Relaxed structures from a DFT study of interstitial H in amorphous In-Ga-Zn oxide (In:Ga:Zn = 1:2:1)

They can include metastable forms and reference structures, such as a clean host or a free molecule. Learned potentials proposed many of the starting structures, and made any amorphous part.

A periodic cell (Ga36HIn18O99Zn18, charge +1), relaxed in r2SCAN:
172
Lattice="12.9293 0 0 0 12.9293 0 0 0 12.9293" pbc="T T T"
O 11.447 5.972 0.006
O 6.135 11.198 0.017
O 7.418 6.399 0.185
Zn 12.614 7.506 0.436
Ga 4.778 12.469 0.43
In 5.717 5.32 0.499
In 9.41 5.967 0.582
Ga 2.45 10.862 0.599
Ga 7.824 11.841 0.611
In 8.771 2.404 0.686
O 4.506 7.359 0.676
In 5.207 9.358 0.731
O 0.982 4.044 0.766
O 0.584 0.685 1.028
O 11.542 9.075 1.008
O 3.743 4.662 1.09
Ga 11.913 1.597 1.346
O 9.305 7.934 1.397
O 5.185 0.997 1.466
O 1.17 7.854 1.522
O 10.17 1.142 1.56
In 2.748 6.623 1.556
O 4.047 11.041 1.615
O 1.178 10.87 1.895
O 9.223 4.902 2.435
O 7.553 12.348 2.389
O 7.695 2.309 2.489
O 6.107 4.848 2.505
O 6.114 8.942 2.532
Ga 0.774 12.568 2.519
Ga 0.91 3.642 2.629
Zn 7.829 8.174 2.615
Ga 10.565 8.837 2.611
O 12.346 2.571 2.846
Zn 0.617 9.198 2.763
Ga 6.191 1.01 3.046
Ga 7.663 4.1 3.086
Zn 9.278 0.938 3.229
O 2.488 2.867 3.242
In 4.178 4.252 3.237
O 9.036 9.71 3.217
O 12.139 12.883 3.405
O 11.116 7.211 3.492
Zn 3.615 11.474 3.473
O 0.496 5.124 3.591
O 3.36 6.186 3.562
O 4.981 2.428 3.835
O 11.847 9.657 3.804
Ga 8.177 11.187 3.76
O 2.114 12.815 3.776
Ga 9.799 5.976 3.86
Ga 3.319 1.4 4.132
O 8.334 7.031 4.14
O 4.716 12.927 4.087
Ga 5.593 9.34 4.254
O 3.822 9.815 4.414
Ga 11.871 1.642 4.538
O 1.012 8.193 4.472
O 9.464 12.283 4.466
O 10.06 1.95 4.735
O 6.65 10.768 4.698
O 7.05 1.033 4.792
In 11.473 11.449 4.807
O 7.682 4.088 4.897
Ga 12.086 7.951 4.936
In 1.691 6.122 4.999
Zn 12.11 4.69 5.083
Zn 4.672 6.6 5.152
O 10.235 4.974 5.304
O 6.024 7.884 5.287
O 12.75 2.953 5.501
O 4.827 4.684 5.478
In 6.063 2.945 5.575
In 2.335 9.258 5.746
Ga 7.78 7.469 5.804
In 5.954 12.407 5.825
Zn 1.302 12.656 5.77
O 2.543 1.432 5.932
O 0.81 10.751 5.932
O 12.345 0.378 5.954
O 12.711 6.378 5.967
In 8.8 0.918 6.067
O 3.091 7.244 6.234
O 2.079 4.432 6.276
Ga 8.798 4.38 6.375
O 11.011 8.267 6.414
Ga 1.321 2.814 6.495
O 10.84 11.335 6.749
O 8.125 8.923 6.892
O 7.745 12.274 6.917
O 5.002 1.743 7.027
O 8.069 6.051 6.993
O 4.382 11.93 7.032
O 7.573 2.708 7.133
Zn 3.708 4.85 7.07
Ga 3.545 0.596 7.49
Ga 11.383 12.919 7.546
In 10.053 9.653 7.622
O 9.981 1.158 7.811
O 1.883 12.564 7.777
In 12.241 7.204 7.855
O 2.525 9.448 7.864
O 4.981 8.474 8.014
O 9.586 4.271 8.096
In 0.762 10.73 8.119
Ga 3.276 7.569 8.205
Ga 6.778 8.738 8.204
Zn 4.407 10.384 8.191
O 0.931 2.443 8.263
Ga 6.269 2.131 8.37
O 1.272 6.896 8.535
O 4.048 5.842 8.587
O 12.114 9.289 8.649
Ga 8.843 6.075 8.726
Ga 7.688 11.826 8.696
O 6.462 10.439 8.846
Ga 9.783 2.641 8.93
O 12.501 12.511 8.912
O 9.401 11.002 9.049
O 6.556 0.474 9.065
Ga 1.105 0.763 9.086
O 10.604 6.687 9.163
O 3.163 1.116 9.347
O 7.849 7.722 9.305
O 5.359 3.227 9.554
Zn 5.495 5.158 9.621
Zn 0.195 3.557 9.676
O 11.386 2.521 9.814
O 7.659 5.312 10.075
O 8.349 2.429 10.184
Zn 3.484 2.892 10.154
O 4.095 10.895 10.155
O 3.125 7.947 10.259
O 1.085 10.366 10.325
In 1.406 6.261 10.464
Ga 12.429 9.417 10.487
O 2.022 4.133 10.601
Zn 3.851 12.749 10.597
O 12.459 5.108 10.675
Ga 2.762 9.73 10.696
O 7.744 11.751 10.716
Zn 6.087 10.498 10.837
O 0.685 1.113 10.892
Ga 9.573 11.211 10.922
In 7.147 0.819 10.999
Ga 11.191 6.562 10.983
Ga 11.782 1.313 11.12
Ga 7.862 3.901 11.214
In 7.328 7.258 11.25
O 12.705 7.738 11.236
O 10.902 9.957 11.296
O 5.31 5.968 11.362
O 10.457 12.917 11.376
O 5.794 8.718 11.647
O 5.22 0.577 11.744
Ga 4.102 7.313 11.733
O 9.616 7.456 11.711
H 9.848 0.305 12.081
O 3.231 2.52 12.243
O 2.474 6.181 12.273
Zn 1.818 1.129 12.508
O 6.59 3.388 12.517
O 9.231 4.061 12.468
Zn 12.282 4.255 12.549
O 3.054 9.482 12.517
O 11.688 2.412 12.624
Ga 2.475 4.224 12.572
O 2.959 12.408 12.575
O 8.155 0.598 12.775
Ga 10.045 9.036 12.797
O 8.985 10.612 12.789
Zn 5.046 2.263 12.88

A periodic cell (Ga36HIn18O99Zn18, charge +1), relaxed in HSE06:
172
Lattice="12.9293 0 0 0 12.9293 0 0 0 12.9293" pbc="T T T"
O 11.431 5.972 0.003
O 6.142 11.199 0.017
O 7.423 6.379 0.172
Zn 12.611 7.511 0.431
Ga 4.79 12.467 0.429
In 5.722 5.316 0.492
In 9.407 5.969 0.588
Ga 2.465 10.866 0.601
Ga 7.833 11.844 0.594
In 8.761 2.39 0.698
O 4.5 7.37 0.671
In 5.216 9.358 0.728
O 0.989 4.063 0.782
O 0.576 0.666 1.029
O 11.535 9.073 1.012
O 3.75 4.675 1.082
Ga 11.917 1.591 1.351
O 9.305 7.932 1.397
O 5.192 0.993 1.463
In 2.758 6.624 1.548
O 1.165 7.82 1.536
O 10.172 1.167 1.573
O 4.061 11.037 1.61
O 1.199 10.864 1.899
O 9.205 4.93 2.447
O 7.557 12.348 2.368
O 7.687 2.322 2.489
O 6.098 4.844 2.496
O 6.114 8.944 2.525
Ga 0.768 12.556 2.519
Ga 0.91 3.648 2.641
Zn 7.836 8.181 2.625
Ga 10.565 8.836 2.613
Zn 0.619 9.187 2.762
O 12.367 2.551 2.852
Ga 6.175 1.026 3.05
Ga 7.655 4.111 3.089
Zn 9.266 0.946 3.235
O 2.494 2.877 3.242
In 4.177 4.253 3.231
O 9.041 9.725 3.199
O 12.132 12.872 3.395
O 11.111 7.223 3.51
Zn 3.615 11.478 3.469
O 0.484 5.11 3.62
O 3.34 6.171 3.552
Ga 8.164 11.191 3.734
O 4.973 2.434 3.837
O 11.843 9.664 3.809
O 2.109 12.818 3.769
Ga 9.796 5.989 3.869
O 4.708 0.009 4.088
Ga 3.308 1.404 4.135
O 8.343 7.052 4.159
Ga 5.59 9.339 4.245
O 3.825 9.823 4.424
Ga 11.868 1.64 4.54
O 1.009 8.194 4.484
O 9.439 12.283 4.456
O 10.058 1.931 4.747
O 6.646 10.77 4.68
O 7.04 1.033 4.788
In 11.424 11.459 4.774
O 7.67 4.084 4.899
Ga 12.087 7.959 4.947
In 1.678 6.122 5.001
Zn 12.105 4.69 5.119
Zn 4.662 6.598 5.139
O 10.223 4.97 5.299
O 6.021 7.881 5.269
O 12.733 2.943 5.522
O 4.822 4.683 5.471
In 6.052 2.948 5.574
In 2.344 9.245 5.749
Ga 7.768 7.472 5.816
In 5.958 12.4 5.808
Zn 1.297 12.638 5.769
O 12.344 0.361 5.931
O 2.534 1.433 5.928
O 12.709 6.389 5.984
O 0.845 10.731 5.959
In 8.782 0.93 6.074
O 3.084 7.238 6.23
O 2.062 4.434 6.277
Ga 8.788 4.391 6.372
O 11.024 8.275 6.43
Ga 1.316 2.813 6.495
O 10.825 11.338 6.718
O 8.131 8.915 6.907
O 7.733 12.288 6.915
O 4.98 1.77 7.028
O 8.069 6.055 6.999
O 4.411 11.948 7.041
O 7.554 2.7 7.125
Zn 3.695 4.859 7.057
Ga 3.545 0.599 7.485
Ga 11.384 12.912 7.521
In 10.062 9.667 7.607
O 9.989 1.158 7.797
O 1.896 12.562 7.774
In 12.24 7.214 7.867
O 2.545 9.438 7.862
O 5 8.479 8.002
O 9.566 4.258 8.092
In 0.785 10.72 8.119
Ga 3.296 7.576 8.207
Ga 6.79 8.739 8.219
Zn 4.42 10.388 8.192
O 0.934 2.438 8.264
Ga 6.252 2.132 8.363
O 4.052 5.85 8.574
O 1.258 6.905 8.558
O 12.121 9.296 8.648
Ga 8.842 6.065 8.734
Ga 7.688 11.828 8.69
Ga 9.782 2.633 8.929
O 6.474 10.438 8.857
O 12.513 12.498 8.871
O 9.397 10.991 9.039
O 6.574 0.487 9.065
Ga 1.102 0.755 9.072
O 10.609 6.666 9.166
O 3.163 1.106 9.346
O 7.836 7.702 9.316
O 5.349 3.23 9.546
Zn 5.484 5.156 9.628
Zn 0.191 3.557 9.676
O 11.382 2.518 9.817
O 7.676 5.305 10.091
O 8.363 2.429 10.203
Zn 3.475 2.879 10.159
O 4.101 10.892 10.158
O 3.143 7.952 10.263
O 1.095 10.353 10.314
In 1.402 6.253 10.468
Ga 12.433 9.418 10.482
O 2.02 4.135 10.609
Zn 3.865 12.748 10.597
O 12.464 5.112 10.686
Ga 2.771 9.728 10.696
O 7.762 11.762 10.707
Zn 6.099 10.496 10.843
O 0.677 1.088 10.88
Ga 9.585 11.212 10.911
In 7.159 0.819 10.991
Ga 11.191 6.565 10.987
Ga 11.785 1.318 11.124
Ga 7.866 3.898 11.23
O 12.7 7.741 11.237
In 7.329 7.251 11.255
O 10.913 9.964 11.295
O 5.318 5.981 11.363
O 10.464 12.918 11.372
O 5.24 0.574 11.742
Ga 4.099 7.308 11.735
O 9.618 7.465 11.713
O 5.819 8.721 11.665
H 9.844 0.307 12.06
O 3.219 2.52 12.249
O 2.478 6.181 12.262
Zn 1.808 1.113 12.502
O 6.566 3.404 12.506
O 9.212 4.046 12.506
O 3.054 9.49 12.516
O 11.715 2.407 12.629
Ga 2.473 4.225 12.576
Zn 12.287 4.262 12.562
O 2.974 12.409 12.582
O 8.168 0.602 12.762
Ga 10.046 9.038 12.794
O 8.991 10.614 12.775
Zn 5.04 2.255 12.875

A periodic cell (Ga36HIn18O99Zn18, charge -1), relaxed in r2SCAN:
172
Lattice="12.9293 0 0 0 12.9293 0 0 0 12.9293" pbc="T T T"
O 7.889 0.919 0.048
Zn 5.066 2.226 0.076
O 11.551 5.892 0.092
O 6.368 11.323 0.239
In 5.598 5.386 0.433
Zn 12.555 7.546 0.407
H 9.255 11.299 0.513
Ga 4.833 12.418 0.452
In 9.512 5.809 0.634
Ga 2.493 10.751 0.569
O 4.498 7.462 0.72
O 1.005 3.954 0.758
O 11.303 9.046 0.817
In 5.541 9.371 0.8
Ga 8.013 12.159 0.81
O 0.685 0.613 1.024
O 3.673 4.728 1.12
Ga 12.041 1.539 1.269
O 10.305 1.05 1.411
O 9.218 7.739 1.444
O 5.111 0.944 1.541
O 4.118 10.88 1.546
In 2.733 6.702 1.555
O 1.069 7.823 1.575
O 1.279 10.821 1.942
O 7.527 2.391 2.501
O 9.185 4.948 2.535
O 6.058 4.982 2.473
Ga 10.532 8.815 2.51
Ga 0.838 12.514 2.524
Ga 0.922 3.643 2.623
O 7.745 12.58 2.64
Zn 7.874 8.168 2.724
O 6.131 8.827 2.661
O 12.392 2.51 2.794
Zn 0.653 9.197 2.81
Zn 9.152 1.417 2.869
Ga 7.594 4.135 3.023
O 9.031 9.806 3.009
Ga 6.249 1.077 3.069
In 4.174 4.304 3.248
O 2.496 2.894 3.264
Zn 3.692 11.474 3.395
O 11.087 7.194 3.457
O 12.235 12.795 3.465
O 0.481 5.108 3.597
O 3.332 6.231 3.581
O 11.836 9.627 3.717
O 2.2 12.826 3.732
O 4.967 2.462 3.848
Ga 9.749 6.003 3.941
Ga 8.339 11.233 3.866
O 4.762 0.001 4.075
Ga 3.357 1.411 4.1
O 8.412 7.186 4.316
Ga 5.655 9.374 4.346
O 3.881 9.855 4.42
Ga 11.882 1.579 4.455
O 10.049 1.771 4.543
O 1.006 8.183 4.498
O 6.727 10.81 4.708
O 7.061 1.091 4.879
O 7.651 4.181 4.875
Ga 12.055 7.938 4.878
In 11.681 11.351 4.935
In 1.668 6.125 5.014
O 9.62 11.888 5.004
Zn 12.064 4.673 5.055
Zn 4.676 6.618 5.163
O 12.733 2.935 5.438
O 10.199 4.956 5.362
O 6.014 7.916 5.403
O 4.802 4.704 5.497
In 6.08 2.983 5.565
In 2.374 9.269 5.702
O 0.868 10.794 5.723
Zn 1.325 12.698 5.727
In 5.925 12.453 5.827
O 2.536 1.425 5.918
O 12.645 6.375 5.932
O 12.352 0.442 5.97
In 8.854 0.798 5.978
Ga 7.762 7.535 5.957
O 3.093 7.262 6.235
O 2.087 4.443 6.267
O 11.006 8.376 6.338
Ga 1.306 2.832 6.447
Ga 8.712 4.399 6.426
O 5.031 1.62 6.947
O 8.101 9.019 7.026
O 4.324 11.879 6.994
O 7.639 12.347 6.997
Zn 3.7 4.878 7.117
O 8.039 6.083 7.065
O 11.488 11.262 7.084
O 7.489 2.854 7.181
Ga 3.525 0.555 7.446
Ga 11.447 0.161 7.593
In 10.059 9.769 7.578
O 9.962 1.244 7.745
In 12.131 7.159 7.828
O 2.346 9.417 7.797
O 1.746 12.517 7.758
O 4.943 8.623 8.032
In 0.567 10.665 7.99
O 9.55 4.27 8.124
O 1.002 2.496 8.236
Ga 3.246 7.622 8.197
Ga 6.18 2.181 8.333
Zn 4.325 10.446 8.279
Ga 6.737 8.849 8.356
O 1.157 6.822 8.496
O 4.056 5.938 8.584
O 11.901 9.17 8.692
Ga 8.766 6.04 8.819
Ga 7.63 11.943 8.773
O 9.442 11.278 8.885
Ga 9.761 2.683 9.002
O 12.399 0.028 9.135
Ga 1.252 0.824 9.075
O 6.565 0.598 9.161
O 10.559 6.61 9.153
O 6.513 10.505 9.161
O 3.225 1.1 9.27
O 5.187 3.34 9.348
O 7.735 7.698 9.371
Zn 0.238 3.598 9.649
Zn 5.501 5.241 9.687
O 11.415 2.615 9.808
O 7.57 5.223 10.044
O 3.629 10.989 9.976
Zn 3.481 2.895 10.176
O 2.971 7.997 10.176
O 0.769 10.42 10.194
O 8.519 2.457 10.475
In 1.424 6.311 10.452
Ga 12.186 9.401 10.512
O 2.053 4.175 10.61
Ga 2.449 9.77 10.588
Zn 3.846 12.715 10.622
O 12.511 5.106 10.687
Ga 9.797 11.57 10.7
Ga 11.991 1.126 10.758
O 7.979 11.955 10.83
O 0.915 1.202 10.885
Ga 11.215 6.452 10.963
In 7.086 0.952 11.103
O 12.618 7.762 11.241
Zn 6.783 10.398 11.21
O 10.532 0.192 11.347
O 5.249 6.24 11.343
O 10.632 10.035 11.287
In 7.27 7.386 11.36
Ga 7.813 4.137 11.519
O 9.674 7.176 11.689
O 5.467 8.925 11.664
O 5.174 0.526 11.772
Ga 4.013 7.604 11.754
O 3.272 2.554 12.258
O 6.224 3.539 12.282
O 2.438 6.243 12.294
O 7.974 9.187 12.288
O 2.624 9.358 12.379
In 9.678 1.903 12.507
O 11.828 2.32 12.497
O 9.375 3.969 12.49
Zn 12.33 4.204 12.542
Zn 1.934 1.127 12.553
Ga 2.478 4.261 12.566
O 2.995 12.346 12.64
Ga 9.75 8.826 12.657
O 7.526 5.889 12.795

A periodic cell (Ga36HIn18O99Zn18, charge -1), relaxed in HSE06:
172
Lattice="12.9293 0 0 0 12.9293 0 0 0 12.9293" pbc="T T T"
O 7.901 0.914 0.036
Zn 5.065 2.223 0.061
O 11.535 5.89 0.101
O 6.364 11.318 0.245
In 5.604 5.386 0.429
Zn 12.548 7.542 0.408
Ga 4.842 12.426 0.448
H 9.253 11.3 0.516
In 9.503 5.813 0.631
Ga 2.49 10.771 0.565
O 4.483 7.468 0.721
O 1.01 3.964 0.768
O 11.3 9.044 0.826
In 5.502 9.379 0.81
Ga 8.006 12.163 0.813
O 0.676 0.599 1.026
O 3.678 4.74 1.11
Ga 12.043 1.538 1.264
O 10.31 1.059 1.406
O 9.219 7.74 1.44
O 5.127 0.943 1.537
In 2.735 6.696 1.544
O 4.112 10.893 1.543
O 1.07 7.801 1.577
O 1.288 10.823 1.944
O 7.526 2.389 2.519
O 6.048 4.968 2.462
O 9.163 4.968 2.533
Ga 10.527 8.813 2.513
Ga 0.835 12.51 2.528
Ga 0.922 3.641 2.632
O 7.75 12.58 2.645
Zn 7.875 8.173 2.724
O 6.132 8.848 2.652
O 12.41 2.488 2.796
Zn 0.645 9.187 2.798
Zn 9.15 1.407 2.865
Ga 7.586 4.135 3.024
O 9.033 9.806 3.009
Ga 6.244 1.087 3.078
In 4.173 4.302 3.241
O 2.503 2.899 3.263
Zn 3.692 11.481 3.4
O 11.074 7.2 3.47
O 12.244 12.779 3.481
O 0.472 5.092 3.613
O 3.314 6.216 3.568
O 11.836 9.624 3.723
O 2.199 12.833 3.73
O 4.961 2.465 3.855
Ga 9.735 6.007 3.942
Ga 8.337 11.229 3.862
O 4.761 0.01 4.081
Ga 3.353 1.416 4.107
O 8.41 7.197 4.324
Ga 5.654 9.378 4.342
O 3.881 9.862 4.432
Ga 11.882 1.569 4.458
O 10.051 1.742 4.542
O 1.002 8.177 4.501
O 6.724 10.813 4.705
O 7.058 1.092 4.894
O 7.636 4.183 4.872
Ga 12.052 7.935 4.883
In 11.68 11.342 4.936
In 1.655 6.121 5.009
O 9.621 11.872 4.999
Zn 12.054 4.668 5.078
Zn 4.669 6.619 5.144
O 10.181 4.948 5.35
O 12.724 2.924 5.445
O 6.015 7.915 5.387
O 4.795 4.705 5.483
In 6.073 2.988 5.567
In 2.37 9.254 5.693
O 0.871 10.78 5.736
Zn 1.32 12.692 5.732
In 5.93 12.453 5.822
O 2.53 1.428 5.92
O 12.64 6.378 5.939
O 12.35 0.434 5.97
In 8.86 0.769 5.964
Ga 7.757 7.538 5.962
O 3.088 7.255 6.228
O 2.07 4.447 6.265
O 11.02 8.382 6.349
Ga 1.299 2.834 6.447
Ga 8.694 4.404 6.425
O 5.018 1.647 6.958
O 8.115 9.007 7.044
O 4.342 11.903 7.001
O 7.637 12.345 6.993
Zn 3.688 4.897 7.097
O 8.044 6.089 7.067
O 11.491 11.259 7.079
O 7.453 2.897 7.186
Ga 3.526 0.567 7.445
Ga 11.445 0.156 7.586
In 10.072 9.769 7.581
O 9.957 1.237 7.729
In 12.127 7.158 7.833
O 2.358 9.406 7.78
O 1.743 12.512 7.758
O 4.961 8.641 8.021
In 0.58 10.652 7.977
O 9.54 4.26 8.117
O 1.005 2.498 8.234
Ga 3.283 7.636 8.193
Ga 6.171 2.194 8.337
Zn 4.328 10.457 8.275
Ga 6.75 8.853 8.37
O 1.129 6.82 8.518
O 4.074 5.951 8.564
O 11.903 9.17 8.688
Ga 8.765 6.028 8.822
Ga 7.64 11.942 8.769
O 9.447 11.268 8.886
Ga 9.758 2.677 8.994
O 12.393 0.042 9.126
Ga 1.244 0.824 9.066
O 6.6 0.616 9.154
O 10.56 6.595 9.151
O 6.532 10.505 9.17
O 3.216 1.094 9.268
O 5.185 3.337 9.372
O 7.709 7.673 9.381
Zn 0.233 3.601 9.65
Zn 5.507 5.243 9.687
O 11.411 2.614 9.799
O 7.581 5.207 10.046
O 3.637 10.986 9.977
Zn 3.472 2.89 10.18
O 2.985 8 10.177
O 0.78 10.403 10.167
O 8.53 2.452 10.481
In 1.422 6.309 10.454
Ga 12.195 9.399 10.502
O 2.05 4.18 10.617
Ga 2.459 9.768 10.586
Zn 3.849 12.715 10.621
Ga 11.986 1.128 10.747
O 12.513 5.11 10.7
Ga 9.807 11.569 10.7
O 7.993 11.956 10.822
O 0.906 1.191 10.877
Ga 11.22 6.453 10.96
In 7.106 0.939 11.095
O 12.613 7.764 11.241
Zn 6.799 10.397 11.222
O 10.535 0.196 11.342
O 5.259 6.242 11.348
O 10.656 10.046 11.288
In 7.278 7.394 11.372
Ga 7.812 4.129 11.52
O 9.686 7.174 11.689
O 5.477 8.918 11.692
O 5.193 0.525 11.764
Ga 4.024 7.596 11.75
O 3.263 2.554 12.262
O 6.229 3.552 12.3
O 2.442 6.244 12.282
O 8.003 9.189 12.257
O 2.619 9.383 12.377
Zn 1.921 1.123 12.549
In 9.683 1.904 12.508
O 11.825 2.325 12.499
O 9.354 3.96 12.512
Zn 12.333 4.212 12.555
Ga 2.477 4.263 12.567
Ga 9.765 8.823 12.65
O 3.008 12.358 12.639
O 7.524 5.906 12.797

A periodic cell (Ga36In18O99Zn18), relaxed in r2SCAN:
171
Lattice="12.9293 0 0 0 12.9293 0 0 0 12.9293" pbc="T T T"
Zn 5.084 2.159 0.006
O 11.54 5.873 0.067
O 6.283 11.293 0.194
Ga 4.654 12.316 0.347
In 5.586 5.364 0.428
Zn 12.548 7.525 0.385
In 9.503 5.773 0.617
Ga 2.393 10.678 0.571
O 4.476 7.429 0.709
O 0.99 3.933 0.756
O 11.298 9.026 0.802
In 5.489 9.325 0.795
O 0.652 0.592 1.02
Ga 7.258 12.649 1.005
O 3.657 4.713 1.118
Ga 12.015 1.529 1.255
O 5.494 0.711 1.422
O 10.273 1.057 1.364
O 9.221 7.693 1.43
In 2.702 6.683 1.537
O 4.044 10.843 1.528
O 1.059 7.832 1.55
O 1.211 10.794 1.949
O 7.5 2.356 2.53
O 9.162 4.917 2.521
O 6.034 4.957 2.469
Ga 10.526 8.777 2.491
Ga 0.799 12.497 2.519
Ga 0.888 3.625 2.616
O 6.118 8.817 2.644
Zn 7.861 8.153 2.675
O 7.795 12.604 2.725
O 12.362 2.488 2.789
Zn 0.612 9.163 2.82
Zn 9.174 1.427 2.852
O 9.02 9.813 2.885
Ga 7.571 4.118 3.02
Ga 6.201 1.13 3.215
O 2.471 2.879 3.248
In 4.139 4.312 3.241
O 11.08 7.162 3.441
Zn 3.66 11.458 3.39
O 12.202 12.776 3.465
O 0.451 5.093 3.583
O 3.3 6.236 3.566
O 11.799 9.595 3.722
O 2.181 12.809 3.709
O 4.921 2.455 3.837
Ga 9.723 5.99 3.917
Ga 8.361 11.168 3.856
O 4.736 0.004 4.054
Ga 3.292 1.411 4.121
O 8.41 7.204 4.291
Ga 5.642 9.352 4.332
O 3.874 9.855 4.426
Ga 11.86 1.556 4.454
O 10.024 1.741 4.543
O 0.979 8.162 4.5
O 6.718 10.796 4.662
O 7.618 4.172 4.871
Ga 12.024 7.906 4.879
In 11.678 11.32 4.933
O 7.01 1.105 4.957
Zn 12.031 4.659 5.039
In 1.638 6.109 4.997
O 9.612 11.834 5.006
Zn 4.649 6.622 5.145
O 10.168 4.941 5.335
O 12.694 2.92 5.429
O 6.002 7.899 5.386
O 4.75 4.706 5.466
In 6.034 3.02 5.597
In 2.357 9.243 5.694
O 0.856 10.773 5.709
Zn 1.296 12.672 5.729
In 5.91 12.401 5.82
O 2.487 1.407 5.907
O 12.624 6.348 5.93
Ga 7.753 7.52 5.939
O 12.332 0.422 5.97
In 8.844 0.747 5.965
O 2.054 4.42 6.238
O 3.069 7.235 6.231
O 10.978 8.336 6.338
Ga 1.259 2.822 6.443
Ga 8.694 4.391 6.414
O 4.961 1.674 6.949
O 8.078 9.002 7.015
O 4.312 11.879 6.993
O 7.63 12.289 6.971
Zn 3.645 4.884 7.095
O 8.025 6.073 7.053
O 11.48 11.23 7.077
O 7.439 2.883 7.205
Ga 3.501 0.556 7.423
Ga 11.42 0.127 7.584
In 10.044 9.735 7.567
O 9.934 1.21 7.731
In 12.125 7.13 7.827
O 2.337 9.402 7.79
O 1.739 12.494 7.751
O 4.925 8.593 8.013
In 0.551 10.639 7.985
O 9.55 4.255 8.098
O 0.972 2.481 8.229
Ga 3.23 7.591 8.193
Ga 6.139 2.174 8.328
Ga 6.718 8.813 8.347
Zn 4.296 10.412 8.254
O 1.161 6.796 8.489
O 4.048 5.898 8.575
O 11.892 9.143 8.685
Ga 7.611 11.893 8.745
Ga 8.754 6.022 8.808
O 9.431 11.254 8.859
Ga 9.742 2.665 8.97
O 6.494 0.542 9.095
Ga 1.229 0.805 9.052
O 10.548 6.583 9.145
O 12.382 12.926 9.12
O 3.2 1.105 9.244
O 6.5 10.466 9.159
O 7.728 7.679 9.371
O 5.213 3.283 9.451
Zn 0.204 3.57 9.64
Zn 5.497 5.213 9.677
O 11.384 2.581 9.801
O 7.557 5.197 10.024
O 3.641 10.948 9.975
Zn 3.463 2.88 10.177
O 2.969 7.97 10.165
O 0.762 10.398 10.187
O 8.503 2.43 10.438
In 1.416 6.279 10.446
Ga 12.175 9.382 10.504
Zn 3.85 12.701 10.51
O 2.045 4.129 10.637
Ga 2.44 9.741 10.573
Ga 11.982 1.089 10.732
O 12.506 5.083 10.668
Ga 9.787 11.552 10.664
O 7.968 11.947 10.802
O 0.901 1.183 10.859
Ga 11.202 6.427 10.95
In 7.061 0.937 11.001
O 12.604 7.739 11.226
Zn 6.802 10.371 11.2
O 10.528 0.159 11.34
O 5.24 6.204 11.337
O 10.625 10.03 11.283
In 7.273 7.383 11.365
Ga 7.793 4.123 11.503
O 5.137 0.472 11.734
O 9.657 7.154 11.67
Ga 4.006 7.561 11.736
O 5.481 8.886 11.665
O 3.268 2.497 12.313
O 6.231 3.516 12.316
O 2.424 6.217 12.285
O 7.994 9.209 12.304
In 9.709 1.902 12.434
O 9.372 3.956 12.444
O 2.617 9.32 12.363
Zn 1.876 1.113 12.537
O 11.844 2.303 12.474
Zn 12.333 4.189 12.526
Ga 2.473 4.227 12.577
Ga 9.759 8.79 12.641
O 2.885 12.294 12.625
O 7.514 5.872 12.785
O 7.89 0.985 12.861
